Relaxed surfaces of IrVO4 (Cmcm)

Miller indices refer to the conventional cell with roughly a = 5.6 Å, b = 8.4 Å, c = 6.3 Å. A slab's termination, or an adsorbate's site, needn't be the most stable one. Unless it was free, the lattice is the bulk crystal's, which may come from another functional.

A (110) slab with H2O added as an adsorbate (2 H, 8 Ir, 33 O and 8 V atoms), relaxed in r2SCAN+U with the first 14 atoms held:
51
Lattice="5.0415 6.3567 0 -5.0415 6.3567 0 0 0 22.4407" pbc="T T F"
V -2.708 4.842 6.293
O 1.515 6.24 6.253
O -3.578 6.267 6.397
O 1.43 9.799 6.37
O -0.732 1.584 6.546
O -0.728 7.94 6.474
O 1.504 3.561 6.574
O -0.974 4.766 6.722
O -1.107 11.155 6.733
V 2.18 4.983 7.181
Ir -0.048 6.42 7.504
Ir 4.927 6.394 7.54
Ir -0.144 9.51 7.505
Ir -0.121 3.104 7.596
O 0.828 7.995 8.446
O 0.834 1.565 8.501
O 3.151 6.371 8.593
O -1.726 2.855 8.74
O 0.81 4.769 8.703
O -1.675 6.621 8.683
O -1.754 9.331 8.677
O 0.497 11.111 8.719
V 2.464 7.849 9.181
V -2.554 7.952 9.18
V 0.613 4.667 10.55
V 0.52 11.123 10.485
O -0.278 5.985 10.994
O 4.745 6.146 11.025
O 2.473 7.867 10.971
O -2.753 8.025 11.034
O -0.316 9.792 11.05
O -0.115 3.192 11.146
O -2.831 4.737 11.128
O 2.212 4.771 11.315
Ir -1.936 3.193 12.126
Ir -1.888 6.272 12.091
Ir 3.126 6.35 12.176
Ir -1.912 9.532 12.197
V 0.727 1.84 12.543
O -0.998 1.605 13.015
O -3.552 6.749 13.002
O -0.99 7.883 12.983
O -1.323 4.742 13.148
O 1.471 9.333 13.221
O 3.759 4.76 13.337
O 1.549 6.644 13.333
O 1.52 3.034 13.421
H -0.317 11.121 13.438
V 0.641 7.97 13.768
O 0.437 8.082 15.527
H 0.383 7.267 16.039

A (110) slab with H2O added as an adsorbate (2 H, 8 Ir, 33 O and 8 V atoms), relaxed in r2SCAN+U with the first 14 atoms held:
51
Lattice="5.0415 6.3567 0 -5.0415 6.3567 0 0 0 22.4407" pbc="T T F"
V -2.708 4.842 6.293
O 1.515 6.24 6.253
O -3.578 6.267 6.397
O 1.43 9.799 6.37
O -0.732 1.584 6.546
O -0.728 7.94 6.474
O 1.504 3.561 6.574
O -0.974 4.766 6.722
O -1.107 11.155 6.733
V 2.18 4.983 7.181
Ir -0.048 6.42 7.504
Ir 4.927 6.394 7.54
Ir -0.144 9.51 7.505
Ir -0.121 3.104 7.596
O 0.839 7.998 8.413
O 0.818 1.564 8.533
O 3.156 6.383 8.595
O -1.721 2.82 8.73
O 0.814 4.793 8.708
O -1.669 6.603 8.69
O -1.762 9.347 8.675
O 0.504 11.109 8.715
V 2.437 7.84 9.161
V -2.533 7.951 9.199
V 0.532 11.088 10.481
V 0.627 4.83 10.559
O -0.27 3.508 10.98
O 4.727 6.065 11.029
O 2.268 7.816 11.017
O -2.54 7.976 10.991
O -0.273 9.712 11.038
O -2.819 4.76 11.127
O -0.099 6.303 11.155
O 2.226 4.708 11.319
Ir -1.875 3.218 12.082
Ir -1.916 6.295 12.129
Ir 3.138 6.316 12.185
Ir -1.893 9.494 12.187
V 0.75 7.651 12.549
O -0.977 1.607 12.967
O -0.974 7.882 13.026
O 1.51 9.098 13.01
O -1.307 4.74 13.146
O -3.564 6.535 13.198
O -1.253 11.104 13.331
O 1.578 2.851 13.359
O 1.541 6.456 13.426
H -0.285 11.097 13.394
V 0.651 1.524 13.768
O 0.447 1.464 15.528
H 0.493 0.64 16.025

A (110) slab with H2O added as an adsorbate (2 H, 8 Ir, 33 O and 8 V atoms), relaxed in r2SCAN+U with the first 14 atoms held:
51
Lattice="5.0415 6.3567 0 -5.0415 6.3567 0 0 0 22.4407" pbc="T T F"
V -2.708 4.842 6.293
O 1.515 6.24 6.253
O -3.578 6.267 6.397
O 1.43 9.799 6.37
O -0.732 1.584 6.546
O -0.728 7.94 6.474
O 1.504 3.561 6.574
O -0.974 4.766 6.722
O -1.107 11.155 6.733
V 2.18 4.983 7.181
Ir -0.048 6.42 7.504
Ir 4.927 6.394 7.54
Ir -0.144 9.51 7.505
Ir -0.121 3.104 7.596
O 0.837 7.999 8.406
O 0.815 1.565 8.536
O 3.158 6.39 8.595
O -1.724 2.824 8.721
O 0.805 4.783 8.701
O -1.677 6.605 8.672
O -1.76 9.356 8.677
O 0.505 11.112 8.726
V 2.431 7.847 9.154
V -2.53 7.954 9.19
V 0.516 11.089 10.496
V 0.562 4.756 10.56
O -0.356 3.447 11.006
O 4.673 6.041 11.029
O 2.239 7.853 11.024
O -2.525 7.981 10.975
O -0.217 6.167 11.059
O -0.202 9.66 11.069
O -2.877 4.799 11.206
O 2.167 4.733 11.337
Ir -1.897 6.317 12.141
Ir -1.989 3.229 12.172
Ir 3.102 6.337 12.196
Ir -1.887 9.508 12.163
V 0.963 7.983 12.575
O -0.851 7.923 12.887
O -1.014 1.62 12.998
O -1.336 4.751 13.181
O -3.535 6.611 13.222
O 1.568 2.898 13.314
O 3.745 4.763 13.328
O 1.545 6.652 13.438
O 1.479 9.393 13.405
H -0.331 11.113 13.445
V 0.645 1.581 13.766
O 0.474 1.546 15.528
H -4.388 7.104 16.036

A (110) slab with NH3 added as an adsorbate (3 H, 8 Ir, 1 N, 32 O and 8 V atoms), relaxed in r2SCAN+U with the first 14 atoms held:
52
Lattice="5.0415 6.3567 0 -5.0415 6.3567 0 0 0 22.4407" pbc="T T F"
V -2.708 4.842 6.293
O 1.515 6.24 6.253
O -3.578 6.267 6.397
O 1.43 9.799 6.37
O -0.732 1.584 6.546
O -0.728 7.94 6.474
O 1.504 3.561 6.574
O -0.974 4.766 6.722
O -1.107 11.155 6.733
V 2.18 4.983 7.181
Ir -0.048 6.42 7.504
Ir 4.927 6.394 7.54
Ir -0.144 9.51 7.505
Ir -0.121 3.104 7.596
O 0.829 1.565 8.487
O 0.828 7.992 8.452
O 3.154 6.37 8.597
O -1.732 2.859 8.721
O 0.818 4.779 8.703
O -1.687 6.603 8.658
O -1.757 9.318 8.678
O 0.477 11.115 8.751
V -2.564 7.932 9.158
V 2.471 7.854 9.183
V 0.571 4.738 10.546
V 0.478 11.102 10.521
O -0.16 3.289 11.03
O -0.35 6.05 10.983
O -2.819 7.94 11.009
O 2.516 7.859 10.956
O -0.396 9.773 11.017
O 4.765 6.155 11.078
O -2.869 4.707 11.176
O 2.133 4.787 11.393
Ir -1.859 3.175 12.088
Ir -1.977 6.262 12.132
Ir -1.978 9.547 12.22
Ir 3.154 6.304 12.261
V 0.994 1.558 12.572
O -0.828 1.582 12.89
O -1.023 7.881 12.94
O 1.536 9.26 13.046
O -1.283 4.735 13.132
O -1.275 11.046 13.296
O -3.52 6.518 13.397
O 1.545 2.883 13.501
O 1.596 6.661 13.463
V 0.619 8.007 13.622
H -0.502 9.875 14.841
N -0.043 9.072 15.314
H -0.737 8.629 15.907
H 0.692 9.457 15.899

A (110) slab with NH3 added as an adsorbate (3 H, 8 Ir, 1 N, 32 O and 8 V atoms), relaxed in r2SCAN+U with the first 14 atoms held:
52
Lattice="5.0415 6.3567 0 -5.0415 6.3567 0 0 0 22.4407" pbc="T T F"
V -2.708 4.842 6.293
O 1.515 6.24 6.253
O -3.578 6.267 6.397
O 1.43 9.799 6.37
O -0.732 1.584 6.546
O -0.728 7.94 6.474
O 1.504 3.561 6.574
O -0.974 4.766 6.722
O -1.107 11.155 6.733
V 2.18 4.983 7.181
Ir -0.048 6.42 7.504
Ir 4.927 6.394 7.54
Ir -0.144 9.51 7.505
Ir -0.121 3.104 7.596
O 0.834 8 8.396
O 0.817 1.566 8.541
O 3.15 6.389 8.592
O -1.73 2.834 8.706
O 0.816 4.781 8.704
O -1.673 6.603 8.675
O -1.758 9.349 8.682
O 0.479 11.107 8.749
V 2.427 7.857 9.141
V -2.528 7.949 9.202
V 0.569 4.769 10.55
V 0.474 11.108 10.52
O -0.361 3.458 10.967
O 4.63 6.084 10.993
O 2.197 7.903 10.988
O -2.504 7.98 10.98
O -0.148 6.22 11.052
O -0.274 9.703 11.094
O -2.873 4.79 11.173
O 2.129 4.691 11.394
Ir -1.983 3.226 12.119
Ir -1.859 6.309 12.099
Ir 3.055 6.299 12.206
Ir -1.885 9.538 12.27
V 0.985 7.921 12.568
O -1.028 1.608 12.916
O -0.832 7.904 12.91
O -3.515 6.575 13.04
O -1.289 4.742 13.137
O 3.759 4.815 13.295
O 1.521 9.321 13.386
O 1.593 2.814 13.469
O 1.547 6.6 13.496
V 0.609 1.473 13.612
H 4.539 5.917 14.764
N -0.089 0.373 15.265
H 4.213 7.152 15.816
H -4.422 6.365 15.891

A (110) slab with NH3 added as an adsorbate (3 H, 8 Ir, 1 N, 32 O and 8 V atoms), relaxed in r2SCAN+U with the first 14 atoms held:
52
Lattice="5.0415 6.3567 0 -5.0415 6.3567 0 0 0 22.4407" pbc="T T F"
V -2.708 4.842 6.293
O 1.515 6.24 6.253
O -3.578 6.267 6.397
O 1.43 9.799 6.37
O -0.732 1.584 6.546
O -0.728 7.94 6.474
O 1.504 3.561 6.574
O -0.974 4.766 6.722
O -1.107 11.155 6.733
V 2.18 4.983 7.181
Ir -0.048 6.42 7.504
Ir 4.927 6.394 7.54
Ir -0.144 9.51 7.505
Ir -0.121 3.104 7.596
O 0.829 1.565 8.487
O 0.829 7.992 8.451
O 3.154 6.37 8.596
O -1.731 2.858 8.722
O 0.819 4.78 8.704
O -1.687 6.603 8.657
O -1.757 9.317 8.677
O 0.475 11.115 8.752
V -2.565 7.932 9.158
V 2.471 7.854 9.182
V 0.571 4.741 10.547
V 0.475 11.101 10.522
O -0.157 3.291 11.031
O -0.351 6.053 10.981
O -2.82 7.942 11.01
O 2.518 7.856 10.955
O -0.402 9.773 11.017
O 4.758 6.151 11.081
O -2.87 4.709 11.171
O 2.129 4.792 11.399
Ir -1.861 3.177 12.084
Ir -1.978 6.263 12.13
Ir -1.983 9.548 12.222
Ir 3.152 6.309 12.265
V 0.991 1.565 12.571
O -0.831 1.587 12.891
O -1.026 7.881 12.94
O 1.531 9.263 13.033
O -1.287 4.735 13.131
O -1.283 11.046 13.302
O -3.523 6.52 13.391
O 1.542 2.888 13.503
O 1.593 6.671 13.472
V 0.615 8.015 13.622
H -0.46 9.949 14.775
N -0.051 9.134 15.277
H -0.788 8.726 15.843
H 0.671 9.497 15.89

A (110) slab (8 Ir, 32 O and 8 V atoms), relaxed in r2SCAN+U with the first 14 atoms held:
48
Lattice="5.0415 6.3567 0 -5.0415 6.3567 0 0 0 22.4407" pbc="T T F"
V -2.708 4.842 6.293
O 1.515 6.24 6.253
O -3.578 6.267 6.397
O 1.43 9.799 6.37
O -0.732 1.584 6.546
O -0.728 7.94 6.474
O 1.504 3.561 6.574
O -0.974 4.766 6.722
O -1.107 11.155 6.733
V 2.18 4.983 7.181
Ir -0.048 6.42 7.504
Ir 4.927 6.394 7.54
Ir -0.144 9.51 7.505
Ir -0.121 3.104 7.596
O 0.836 7.999 8.4
O 0.816 1.565 8.537
O 3.15 6.393 8.598
O -1.728 2.833 8.713
O 0.802 4.78 8.694
O -1.682 6.592 8.662
O -1.756 9.344 8.685
O 0.493 11.112 8.752
V -2.53 7.939 9.192
V 2.427 7.86 9.155
V 0.558 4.77 10.536
V 0.5 11.104 10.524
O -0.353 3.458 10.986
O 4.673 6.086 11.007
O -0.209 6.187 11.04
O -2.507 7.944 10.968
O 2.203 7.926 11.003
O -0.209 9.661 11.068
O -2.867 4.789 11.223
O 2.158 4.728 11.309
Ir -1.876 6.315 12.15
Ir -1.963 3.226 12.16
Ir 3.077 6.298 12.196
Ir -1.873 9.556 12.187
V 0.983 7.95 12.573
O -0.841 7.934 12.901
O -1.01 1.587 12.982
O 1.554 2.865 13.216
O -1.278 4.75 13.174
O 3.766 4.774 13.216
O -3.49 6.638 13.178
O 1.528 6.59 13.444
O 1.541 9.315 13.421
V 0.629 1.567 13.686
